Relaxed structures: Fm-3m Pd(100) on Pm-3m LaAlO3(110)

8 cells of Pd(100) on 3 of LaAlO3(110), with [011] along [1-10]; the film is strained by +2.7% and −3.1% in the plane and +0.4% along its normal. The learned potential PET-MAD placed the film on the substrate, for up to three pairs of terminations. DFT then relaxed up to 6 Å on each side of the interface, with the rest of the substrate held and the rest of the film rigid, and the same atoms of each slab alone.

The interface (Al21La21O63Pd48), relaxed in r2SCAN+rVV10:
153
Lattice="0 5.3384 0 -11.3245 0 0 0 0 43.2" pbc="T T F"
O -9.436 4.324 6.822
O -5.662 4.324 6.822
O -1.887 4.324 6.822
O -7.549 2.528 7.723
O -3.774 2.528 7.723
O 0.001 2.528 7.723
La -7.549 5.275 7.787
La -3.774 5.275 7.787
La 0.001 5.275 7.787
Al -9.435 2.824 7.896
Al -5.661 2.824 7.896
Al -1.886 2.824 7.896
O -9.435 1.278 9.031
O -5.661 1.278 9.031
O -1.886 1.278 9.031
O -9.437 3.895 9.348
O -5.662 3.895 9.348
O -1.887 3.895 9.348
Al -9.436 0.003 10.506
O -7.549 0.019 10.507
Al -5.661 0.003 10.506
O -3.774 0.019 10.507
Al -1.886 0.003 10.506
O 0 0.019 10.507
La -7.551 2.647 10.532
La -3.777 2.647 10.532
La -0.002 2.647 10.532
O -9.436 1.38 11.8
O -5.662 1.38 11.8
O -1.887 1.38 11.8
O -9.435 4.064 11.915
O -5.66 4.064 11.915
O -1.885 4.064 11.915
La -7.55 0 13.182
La -3.775 0 13.182
La 0 0 13.182
Al -9.437 2.669 13.182
O -7.55 2.669 13.182
Al -5.662 2.669 13.182
O -3.775 2.669 13.182
Al -1.887 2.669 13.182
O 0 2.669 13.182
O -9.437 1.335 14.517
O -5.662 1.335 14.517
O -1.887 1.335 14.517
O -9.437 4.004 14.517
O -5.662 4.004 14.517
O -1.887 4.004 14.517
Al -9.437 0 15.852
O -7.55 0 15.852
Al -5.662 0 15.852
O -3.775 0 15.852
Al -1.887 0 15.852
O 0 0 15.852
La -7.55 2.669 15.852
La -3.775 2.669 15.852
La 0 2.669 15.852
O -9.437 1.335 17.186
O -5.662 1.335 17.186
O -1.887 1.335 17.186
O -9.437 4.004 17.186
O -5.662 4.004 17.186
O -1.887 4.004 17.186
La -7.55 0 18.521
La -3.775 0 18.521
La 0 0 18.521
Al -9.437 2.669 18.521
O -7.55 2.669 18.521
Al -5.662 2.669 18.521
O -3.775 2.669 18.521
Al -1.887 2.669 18.521
O 0 2.669 18.521
O -1.887 4.031 19.824
O -9.432 4.074 19.781
O -5.667 4.076 19.779
O -9.439 1.394 19.927
O -5.66 1.395 19.928
O -1.887 1.364 19.899
O -7.549 0.016 21.21
O -3.768 0.016 21.185
O -0.006 0.018 21.184
La -7.55 2.662 21.171
La -3.765 2.651 21.181
La -0.009 2.651 21.18
Al -9.441 5.322 21.199
Al -5.657 5.322 21.2
Al -1.887 5.329 21.2
O -9.464 3.853 22.34
O -5.636 3.85 22.336
O -1.885 3.936 22.441
O -9.457 1.2 22.703
O -5.64 1.198 22.704
O -1.887 1.256 22.673
O -7.548 2.579 23.798
Al -9.438 2.738 23.776
Al -5.659 2.738 23.774
Al -1.886 2.752 23.821
La -7.549 0.006 23.935
O -3.767 2.561 23.859
O -0.005 2.558 23.861
La -3.758 5.32 23.923
La -0.012 5.32 23.921
O -9.449 4.225 24.818
O -5.649 4.227 24.812
O -1.883 4.131 25.03
Pd -8.955 1.428 26.622
Pd -6.112 1.422 26.623
Pd -3.287 1.431 26.646
Pd -0.454 1.429 26.646
Pd -3.31 4.092 26.745
Pd -0.431 4.09 26.744
Pd -8.908 4.082 26.764
Pd -6.152 4.074 26.764
Pd -10.373 0.103 28.657
Pd -7.532 0.107 28.669
Pd -4.691 0.102 28.658
Pd -1.869 0.106 28.654
Pd -10.37 2.757 28.669
Pd -7.532 2.76 28.662
Pd -4.694 2.756 28.67
Pd -1.869 2.753 28.678
Pd -8.95 1.431 30.608
Pd -6.113 1.431 30.608
Pd -3.284 1.429 30.616
Pd -0.455 1.428 30.616
Pd -8.95 4.101 30.604
Pd -6.114 4.101 30.604
Pd -3.283 4.102 30.61
Pd -0.456 4.102 30.61
Pd -10.363 0.095 32.55
Pd -7.532 0.095 32.55
Pd -4.7 0.095 32.55
Pd -1.869 0.095 32.55
Pd -10.363 2.764 32.55
Pd -7.532 2.764 32.55
Pd -4.7 2.764 32.55
Pd -1.869 2.764 32.55
Pd -8.947 1.428 34.489
Pd -6.116 1.428 34.489
Pd -3.285 1.428 34.489
Pd -0.454 1.428 34.489
Pd -8.947 4.098 34.489
Pd -6.116 4.098 34.489
Pd -3.285 4.098 34.489
Pd -0.454 4.098 34.489
Pd -10.362 0.094 36.415
Pd -7.531 0.094 36.415
Pd -4.699 0.094 36.415
Pd -1.868 0.094 36.415
Pd -10.362 2.763 36.415
Pd -7.531 2.763 36.415
Pd -4.699 2.763 36.415
Pd -1.868 2.763 36.415

The strained slab of Fm-3m Pd(100) alone (Pd48), relaxed in r2SCAN+rVV10:
48
Lattice="0 5.3384 0 -11.3245 0 0 0 0 23.04" pbc="T T F"
Pd -8.946 1.423 6.687
Pd -6.114 1.423 6.687
Pd -3.279 1.424 6.688
Pd -0.45 1.425 6.687
Pd -8.945 4.092 6.687
Pd -6.113 4.091 6.687
Pd -3.277 4.093 6.687
Pd -0.45 4.093 6.687
Pd -10.362 0.087 8.614
Pd -7.53 0.086 8.613
Pd -4.699 0.087 8.612
Pd -1.868 0.089 8.615
Pd -10.361 2.756 8.615
Pd -7.531 2.756 8.614
Pd -4.699 2.757 8.612
Pd -1.868 2.758 8.616
Pd -8.946 1.422 10.553
Pd -6.115 1.422 10.552
Pd -3.286 1.422 10.553
Pd -0.454 1.423 10.553
Pd -8.946 4.091 10.553
Pd -6.115 4.091 10.552
Pd -3.285 4.092 10.553
Pd -0.453 4.092 10.554
Pd -10.362 0.087 12.489
Pd -7.531 0.087 12.489
Pd -4.699 0.087 12.489
Pd -1.868 0.087 12.489
Pd -10.362 2.756 12.489
Pd -7.531 2.756 12.489
Pd -4.699 2.756 12.489
Pd -1.868 2.756 12.489
Pd -8.946 1.42 14.427
Pd -6.115 1.42 14.427
Pd -3.284 1.42 14.427
Pd -0.453 1.42 14.427
Pd -8.946 4.089 14.427
Pd -6.115 4.089 14.427
Pd -3.284 4.089 14.427
Pd -0.453 4.089 14.427
Pd -10.361 0.086 16.353
Pd -7.53 0.086 16.353
Pd -4.698 0.086 16.353
Pd -1.867 0.086 16.353
Pd -10.361 2.755 16.353
Pd -7.53 2.755 16.353
Pd -4.698 2.755 16.353
Pd -1.867 2.755 16.353
